Relaxed structures from a DFT study of N2O adsorbed on Ir(111), with a quarter layer of O in fcc hollows (2×2)

They can include metastable forms and reference structures, such as a clean host or a free molecule. Learned potentials proposed many of the starting structures, and made any amorphous part.

A slab (Ir64N2O5), relaxed in r2SCAN+rVV10 with the first 32 atoms held:
71
Lattice="10.8437 0 0 -5.4218 9.3909 0 0 0 25" pbc="T T F"
Ir 0 1.565 5
Ir 2.711 1.565 5
Ir 5.422 1.565 5
Ir 8.133 1.565 5
Ir -1.355 3.913 5
Ir 1.355 3.913 5
Ir 4.066 3.913 5
Ir 6.777 3.913 5
Ir -2.711 6.261 5
Ir 0 6.261 5
Ir 2.711 6.261 5
Ir 5.422 6.261 5
Ir -4.066 8.608 5
Ir -1.355 8.608 5
Ir 1.355 8.608 5
Ir 4.066 8.608 5
Ir 1.355 0.783 7.213
Ir 4.066 0.783 7.213
Ir 6.777 0.783 7.213
Ir 9.488 0.783 7.213
Ir 0 3.13 7.213
Ir 2.711 3.13 7.213
Ir 5.422 3.13 7.213
Ir 8.133 3.13 7.213
Ir -1.355 5.478 7.213
Ir 1.355 5.478 7.213
Ir 4.066 5.478 7.213
Ir 6.777 5.478 7.213
Ir -2.711 7.826 7.213
Ir 0 7.826 7.213
Ir 2.711 7.826 7.213
Ir 5.422 7.826 7.213
Ir -1.352 2.35 9.38
Ir 1.36 2.345 9.399
Ir 4.072 2.349 9.381
Ir 6.781 2.342 9.396
Ir -2.703 4.691 9.378
Ir 0 4.692 9.38
Ir 2.719 4.693 9.377
Ir 5.423 4.692 9.38
Ir -4.063 7.044 9.38
Ir -1.349 7.043 9.396
Ir 4.067 7.043 9.397
Ir 1.359 7.051 9.401
Ir -5.416 9.385 9.377
Ir -2.709 9.385 9.381
Ir 0.012 9.384 9.394
Ir 2.706 9.384 9.401
Ir 0.059 1.597 11.634
Ir 2.652 1.599 11.634
Ir 5.475 1.621 11.624
Ir 8.081 1.617 11.622
Ir 1.358 3.846 11.633
Ir -1.352 3.911 11.559
Ir 4.068 3.912 11.557
Ir 6.779 3.857 11.63
Ir -2.662 6.287 11.63
Ir -0.07 6.279 11.622
Ir 2.78 6.276 11.622
Ir 5.371 6.29 11.633
Ir -1.377 8.535 11.624
Ir 4.088 8.541 11.622
Ir -4.065 8.607 11.557
Ir 1.357 8.607 11.661
O 4.073 0.779 12.83
O 9.483 0.782 12.834
O 1.353 5.483 12.834
O 6.778 5.478 12.846
N 1.347 8.611 13.663
N 1.322 8.617 14.789
O 1.299 8.624 15.966

A slab (Ir64N2O5), relaxed in r2SCAN+rVV10 with the first 32 atoms held:
71
Lattice="10.8437 0 0 -5.4218 9.3909 0 0 0 25" pbc="T T F"
Ir 0 1.565 5
Ir 2.711 1.565 5
Ir 5.422 1.565 5
Ir 8.133 1.565 5
Ir -1.355 3.913 5
Ir 1.355 3.913 5
Ir 4.066 3.913 5
Ir 6.777 3.913 5
Ir -2.711 6.261 5
Ir 0 6.261 5
Ir 2.711 6.261 5
Ir 5.422 6.261 5
Ir -4.066 8.608 5
Ir -1.355 8.608 5
Ir 1.355 8.608 5
Ir 4.066 8.608 5
Ir 1.355 0.783 7.213
Ir 4.066 0.783 7.213
Ir 6.777 0.783 7.213
Ir 9.488 0.783 7.213
Ir 0 3.13 7.213
Ir 2.711 3.13 7.213
Ir 5.422 3.13 7.213
Ir 8.133 3.13 7.213
Ir -1.355 5.478 7.213
Ir 1.355 5.478 7.213
Ir 4.066 5.478 7.213
Ir 6.777 5.478 7.213
Ir -2.711 7.826 7.213
Ir 0 7.826 7.213
Ir 2.711 7.826 7.213
Ir 5.422 7.826 7.213
Ir -1.351 2.349 9.39
Ir 1.359 2.346 9.397
Ir 4.071 2.349 9.383
Ir 6.782 2.346 9.397
Ir -2.702 4.69 9.385
Ir 0 4.691 9.39
Ir 2.72 4.691 9.378
Ir 5.422 4.691 9.382
Ir -4.063 7.045 9.381
Ir -1.351 7.041 9.396
Ir 1.361 7.046 9.38
Ir 4.071 7.04 9.4
Ir -5.414 9.386 9.379
Ir -2.71 9.387 9.383
Ir 0.008 9.386 9.38
Ir 2.711 9.385 9.382
Ir 0.064 1.595 11.629
Ir 2.651 1.6 11.635
Ir 5.48 1.598 11.633
Ir 8.066 1.598 11.631
Ir 1.363 3.844 11.628
Ir 6.771 3.843 11.629
Ir -1.354 3.912 11.578
Ir 4.068 3.913 11.56
Ir -2.655 6.303 11.625
Ir -0.057 6.303 11.626
Ir 2.767 6.292 11.635
Ir 5.363 6.294 11.636
Ir -1.355 8.543 11.632
Ir 4.067 8.539 11.635
Ir -4.065 8.607 11.56
Ir 1.358 8.607 11.561
O 4.066 0.783 12.832
O 9.488 0.789 12.827
O 1.346 5.474 12.837
O 6.786 5.474 12.836
O -1.347 3.889 14.142
N -1.363 4.954 14.676
N -1.379 5.964 15.163

A slab (Ir64N2O5), relaxed in r2SCAN+rVV10 with the first 32 atoms held:
71
Lattice="10.8437 0 0 -5.4218 9.3909 0 0 0 25" pbc="T T F"
Ir 0 1.565 5
Ir 2.711 1.565 5
Ir 5.422 1.565 5
Ir 8.133 1.565 5
Ir -1.355 3.913 5
Ir 1.355 3.913 5
Ir 4.066 3.913 5
Ir 6.777 3.913 5
Ir -2.711 6.261 5
Ir 0 6.261 5
Ir 2.711 6.261 5
Ir 5.422 6.261 5
Ir -4.066 8.608 5
Ir -1.355 8.608 5
Ir 1.355 8.608 5
Ir 4.066 8.608 5
Ir 1.355 0.783 7.213
Ir 4.066 0.783 7.213
Ir 6.777 0.783 7.213
Ir 9.488 0.783 7.213
Ir 0 3.13 7.213
Ir 2.711 3.13 7.213
Ir 5.422 3.13 7.213
Ir 8.133 3.13 7.213
Ir -1.355 5.478 7.213
Ir 1.355 5.478 7.213
Ir 4.066 5.478 7.213
Ir 6.777 5.478 7.213
Ir -2.711 7.826 7.213
Ir 0 7.826 7.213
Ir 2.711 7.826 7.213
Ir 5.422 7.826 7.213
Ir 1.361 2.341 9.394
Ir 6.783 2.346 9.402
Ir -1.349 2.351 9.379
Ir 4.07 2.354 9.37
Ir -2.699 4.692 9.372
Ir -0.001 4.69 9.377
Ir 2.712 4.699 9.395
Ir 5.428 4.703 9.395
Ir -1.355 7.041 9.402
Ir 1.363 7.034 9.395
Ir 4.071 7.043 9.376
Ir 6.777 7.039 9.41
Ir -5.42 9.388 9.405
Ir -2.72 9.38 9.395
Ir 0.011 9.382 9.365
Ir 2.726 9.386 9.398
Ir 1.332 8.624 11.547
Ir 0.049 1.625 11.625
Ir 2.653 1.617 11.618
Ir 5.483 1.599 11.622
Ir 8.074 1.606 11.636
Ir 6.783 3.841 11.634
Ir -1.356 3.913 11.557
Ir 1.35 3.859 11.626
Ir 4.071 3.883 11.551
Ir -2.636 6.273 11.627
Ir -0.054 6.285 11.636
Ir -1.337 8.541 11.618
Ir 2.749 6.28 11.677
Ir 5.353 6.271 11.654
Ir -4.042 8.619 11.691
Ir 4.038 8.552 11.657
O 4.065 0.787 12.829
O 9.493 0.839 12.849
O 6.822 5.451 12.847
O 1.306 5.445 12.871
O 4.067 7.051 13.066
N -4.085 8.602 13.626
N -4.121 8.586 14.733

A slab (Ir64N2O5), relaxed in rev-vdW-DF2 with the first 32 atoms held:
71
Lattice="10.9141 0 0 -5.4571 9.4519 0 0 0 25.1625" pbc="T T F"
Ir 0 1.575 5.032
Ir 2.729 1.575 5.032
Ir 5.457 1.575 5.032
Ir 8.186 1.575 5.032
Ir -1.364 3.938 5.032
Ir 1.364 3.938 5.032
Ir 4.092 3.938 5.032
Ir 6.821 3.938 5.032
Ir -2.729 6.302 5.032
Ir 0 6.302 5.032
Ir 2.729 6.302 5.032
Ir 5.457 6.302 5.032
Ir -4.092 8.664 5.032
Ir -1.364 8.664 5.032
Ir 1.364 8.664 5.032
Ir 4.092 8.664 5.032
Ir 1.364 0.788 7.26
Ir 4.092 0.788 7.26
Ir 6.821 0.788 7.26
Ir 9.55 0.788 7.26
Ir 0 3.15 7.26
Ir 2.729 3.15 7.26
Ir 5.457 3.15 7.26
Ir 8.186 3.15 7.26
Ir -1.364 5.514 7.26
Ir 1.364 5.514 7.26
Ir 4.092 5.514 7.26
Ir 6.821 5.514 7.26
Ir -2.729 7.877 7.26
Ir 0 7.877 7.26
Ir 2.729 7.877 7.26
Ir 5.457 7.877 7.26
Ir -1.359 2.363 9.443
Ir 4.095 2.364 9.441
Ir -2.722 4.724 9.438
Ir 0.001 4.724 9.442
Ir 2.735 4.722 9.44
Ir 5.457 4.723 9.441
Ir 1.367 7.089 9.442
Ir 0.005 9.447 9.438
Ir 2.731 9.447 9.442
Ir 1.368 2.358 9.463
Ir 6.825 2.361 9.466
Ir -4.09 7.098 9.462
Ir -1.364 7.089 9.463
Ir 4.099 7.088 9.462
Ir -5.446 9.446 9.456
Ir -2.735 9.445 9.462
Ir -1.363 3.937 11.631
Ir 4.096 3.936 11.633
Ir 1.366 8.664 11.631
Ir 0.046 1.63 11.697
Ir 2.683 1.625 11.694
Ir 5.51 1.604 11.706
Ir 8.132 1.606 11.707
Ir 1.366 3.887 11.702
Ir 6.823 3.878 11.706
Ir -2.664 6.312 11.694
Ir -0.047 6.328 11.706
Ir 2.774 6.326 11.702
Ir 5.391 6.316 11.694
Ir -1.342 8.603 11.694
Ir 4.069 8.597 11.696
Ir -4.091 8.663 11.738
O 4.088 0.787 12.928
O 9.556 0.784 12.924
O 1.366 5.513 12.938
O 6.82 5.518 12.928
N -4.096 8.666 13.739
N -4.1 8.668 14.875
O -4.103 8.67 16.063

A slab (Ir64N2O5), relaxed in vdW-DF2 with the first 32 atoms held:
71
Lattice="11.2731 0 0 -5.6365 9.7628 0 0 0 25.99" pbc="T T F"
Ir 0 1.627 5.198
Ir 2.818 1.627 5.198
Ir 5.637 1.627 5.198
Ir 8.455 1.627 5.198
Ir -1.409 4.068 5.198
Ir 1.409 4.068 5.198
Ir 4.227 4.068 5.198
Ir 7.045 4.068 5.198
Ir -2.818 6.509 5.198
Ir 0 6.509 5.198
Ir 2.818 6.509 5.198
Ir 5.637 6.509 5.198
Ir -4.227 8.949 5.198
Ir -1.409 8.949 5.198
Ir 1.409 8.949 5.198
Ir 4.227 8.949 5.198
Ir 1.409 0.814 7.499
Ir 4.227 0.814 7.499
Ir 7.045 0.814 7.499
Ir 9.864 0.814 7.499
Ir 0 3.254 7.499
Ir 2.818 3.254 7.499
Ir 5.637 3.254 7.499
Ir 8.455 3.254 7.499
Ir -1.409 5.695 7.499
Ir 1.409 5.695 7.499
Ir 4.227 5.695 7.499
Ir 7.045 5.695 7.499
Ir -2.818 8.136 7.499
Ir 0 8.136 7.499
Ir 2.818 8.136 7.499
Ir 5.637 8.136 7.499
Ir -1.405 2.44 9.744
Ir 4.228 2.441 9.741
Ir -2.81 4.88 9.738
Ir 0.001 4.88 9.741
Ir 2.826 4.877 9.737
Ir 5.636 4.881 9.741
Ir 1.411 7.322 9.741
Ir 0.005 9.757 9.738
Ir 2.821 9.759 9.743
Ir 1.409 2.438 9.765
Ir 7.047 2.44 9.771
Ir -4.226 7.331 9.768
Ir -1.412 7.324 9.764
Ir 4.23 7.324 9.764
Ir -5.624 9.756 9.759
Ir -2.826 9.758 9.769
Ir -1.408 4.066 12.001
Ir 4.233 4.064 12.003
Ir 1.412 8.949 12.001
Ir 0.09 1.712 12.099
Ir 2.724 1.712 12.098
Ir 5.732 1.681 12.112
Ir 8.352 1.687 12.111
Ir 1.411 3.985 12.107
Ir 7.046 3.958 12.112
Ir -2.704 6.543 12.098
Ir 2.891 6.548 12.107
Ir 5.516 6.548 12.097
Ir -0.079 6.554 12.111
Ir -1.381 8.833 12.098
Ir 4.199 8.829 12.099
Ir -4.224 8.947 12.111
O 4.219 0.812 13.233
O 9.87 0.81 13.228
O 7.043 5.703 13.233
O 1.408 5.696 13.283
N -4.228 8.949 14.225
N -4.218 8.942 15.363
O -4.207 8.937 16.561

A slab (Ir64N2O5), relaxed in rev-vdW-DF2 with the first 32 atoms held:
71
Lattice="10.9141 0 0 -5.4571 9.4519 0 0 0 25.1625" pbc="T T F"
Ir 0 1.575 5.032
Ir 2.729 1.575 5.032
Ir 5.457 1.575 5.032
Ir 8.186 1.575 5.032
Ir -1.364 3.938 5.032
Ir 1.364 3.938 5.032
Ir 4.092 3.938 5.032
Ir 6.821 3.938 5.032
Ir -2.729 6.302 5.032
Ir 0 6.302 5.032
Ir 2.729 6.302 5.032
Ir 5.457 6.302 5.032
Ir -4.092 8.664 5.032
Ir -1.364 8.664 5.032
Ir 1.364 8.664 5.032
Ir 4.092 8.664 5.032
Ir 1.364 0.788 7.26
Ir 4.092 0.788 7.26
Ir 6.821 0.788 7.26
Ir 9.55 0.788 7.26
Ir 0 3.15 7.26
Ir 2.729 3.15 7.26
Ir 5.457 3.15 7.26
Ir 8.186 3.15 7.26
Ir -1.364 5.514 7.26
Ir 1.364 5.514 7.26
Ir 4.092 5.514 7.26
Ir 6.821 5.514 7.26
Ir -2.729 7.877 7.26
Ir 0 7.877 7.26
Ir 2.729 7.877 7.26
Ir 5.457 7.877 7.26
Ir -1.359 2.367 9.44
Ir 4.095 2.369 9.432
Ir -2.719 4.724 9.434
Ir -0.002 4.722 9.439
Ir 4.097 7.089 9.444
Ir 0.008 9.444 9.427
Ir 1.369 2.357 9.461
Ir 6.826 2.362 9.468
Ir 2.728 4.732 9.456
Ir 5.463 4.735 9.456
Ir -1.365 7.088 9.468
Ir 1.371 7.08 9.457
Ir 6.82 7.087 9.472
Ir -2.74 9.442 9.456
Ir 2.743 9.448 9.459
Ir 5.457 9.449 9.467
Ir -1.365 3.939 11.63
Ir 4.097 3.908 11.625
Ir 1.338 8.681 11.622
Ir 0.043 1.634 11.696
Ir 2.677 1.625 11.689
Ir 5.512 1.607 11.695
Ir 8.131 1.614 11.709
Ir 1.359 3.888 11.698
Ir 6.826 3.874 11.706
Ir -2.66 6.311 11.698
Ir -0.051 6.325 11.709
Ir 2.758 6.317 11.747
Ir 5.398 6.306 11.725
Ir -1.346 8.604 11.69
Ir 4.063 8.62 11.728
Ir -4.068 8.676 11.768
O 4.092 0.793 12.924
O 9.555 0.85 12.945
O 6.871 5.484 12.944
O 1.312 5.479 12.963
O 4.094 7.098 13.133
N -4.102 8.663 13.71
N -4.129 8.651 14.826

A slab (Ir64N2O5), relaxed in vdW-DF2 with the first 32 atoms held:
71
Lattice="11.2731 0 0 -5.6365 9.7628 0 0 0 25.99" pbc="T T F"
Ir 0 1.627 5.198
Ir 2.818 1.627 5.198
Ir 5.637 1.627 5.198
Ir 8.455 1.627 5.198
Ir -1.409 4.068 5.198
Ir 1.409 4.068 5.198
Ir 4.227 4.068 5.198
Ir 7.045 4.068 5.198
Ir -2.818 6.509 5.198
Ir 0 6.509 5.198
Ir 2.818 6.509 5.198
Ir 5.637 6.509 5.198
Ir -4.227 8.949 5.198
Ir -1.409 8.949 5.198
Ir 1.409 8.949 5.198
Ir 4.227 8.949 5.198
Ir 1.409 0.814 7.499
Ir 4.227 0.814 7.499
Ir 7.045 0.814 7.499
Ir 9.864 0.814 7.499
Ir 0 3.254 7.499
Ir 2.818 3.254 7.499
Ir 5.637 3.254 7.499
Ir 8.455 3.254 7.499
Ir -1.409 5.695 7.499
Ir 1.409 5.695 7.499
Ir 4.227 5.695 7.499
Ir 7.045 5.695 7.499
Ir -2.818 8.136 7.499
Ir 0 8.136 7.499
Ir 2.818 8.136 7.499
Ir 5.637 8.136 7.499
Ir -1.405 2.445 9.74
Ir 4.227 2.446 9.732
Ir -2.806 4.878 9.732
Ir -0.005 4.877 9.736
Ir 4.229 7.324 9.731
Ir 0.011 9.753 9.726
Ir 1.411 2.435 9.762
Ir 7.046 2.439 9.771
Ir 2.816 4.891 9.764
Ir 5.643 4.898 9.766
Ir -1.413 7.323 9.768
Ir 1.418 7.308 9.764
Ir 7.04 7.317 9.787
Ir -2.833 9.752 9.766
Ir 2.841 9.757 9.771
Ir 5.633 9.758 9.781
Ir 4.233 4.029 11.997
Ir -1.409 4.067 12
Ir 1.38 8.968 11.994
Ir 0.08 1.716 12.104
Ir 2.712 1.714 12.088
Ir 5.744 1.688 12.099
Ir 8.36 1.691 12.118
Ir 1.402 3.988 12.109
Ir 7.051 3.959 12.114
Ir -2.704 6.536 12.103
Ir -0.081 6.545 12.118
Ir 2.872 6.535 12.142
Ir 5.532 6.532 12.107
Ir -1.385 8.823 12.091
Ir 4.194 8.854 12.108
Ir -4.196 8.963 12.152
O 4.224 0.816 13.21
O 9.868 0.872 13.262
O 1.351 5.66 13.317
O 7.094 5.669 13.261
O 4.221 7.33 13.593
N -4.249 8.944 14.173
N -4.289 8.924 15.286
